Relaxed surfaces of WV3 (Cmmm)

Miller indices refer to the conventional cell with roughly a = 3.0 Å, b = 4.3 Å, c = 8.5 Å. A slab's termination, or an adsorbate's site, needn't be the most stable one. Unless it was free, the lattice is the bulk crystal's, which may come from another functional.

A (001) slab (3 V and 1 W atoms), relaxed in r2SCAN with the first 2 atoms held:
4
Lattice="2.6672 0 0 -0.9163 2.5048 0 0 0 21.0952" pbc="T T F"
V 0 0 6.241
V 0.875 1.252 8.12
W 0 0 10.314
V 0.875 1.252 12.391

A (001) slab with CO added as an adsorbate (1 C, 1 O, 12 V and 4 W atoms), relaxed in r2SCAN with the first 8 atoms held:
18
Lattice="5.3343 0 0 -1.8326 5.0096 0 0 0 21.0952" pbc="T T F"
V 0 0 6.241
V 2.667 0 6.241
V -0.916 2.505 6.241
V 1.751 2.505 6.241
V 0.875 1.252 8.12
V 3.543 1.252 8.12
V -0.041 3.757 8.12
V 2.626 3.757 8.12
W 2.659 0.006 10.296
W 5.323 0.005 10.329
W 1.743 2.514 10.329
W 4.414 2.508 10.297
V 3.538 1.281 12.426
V -0.069 3.752 12.426
V 2.584 3.787 12.41
V 0.849 1.27 12.456
C 2.075 0.414 13.615
O 1.329 4.668 13.765

A (001) slab with CO added as an adsorbate (1 C, 1 O, 12 V and 4 W atoms), relaxed in r2SCAN with the first 8 atoms held:
18
Lattice="5.3343 0 0 -1.8326 5.0096 0 0 0 21.0952" pbc="T T F"
V 0.875 1.252 6.22
V 3.543 1.252 6.22
V -0.041 3.757 6.22
V 2.626 3.757 6.22
W 0 0 8.298
W 2.667 0 8.298
W -0.916 2.505 8.298
W 1.751 2.505 8.298
V 3.543 1.245 10.502
V 0.877 1.251 10.475
V -0.034 3.76 10.502
V 2.63 3.755 10.467
V 0 0.001 12.431
V 1.749 2.504 12.431
V 0.861 4.991 12.417
V -0.895 2.49 12.484
C 3.2 3.356 13.621
O 2.115 4.115 13.783
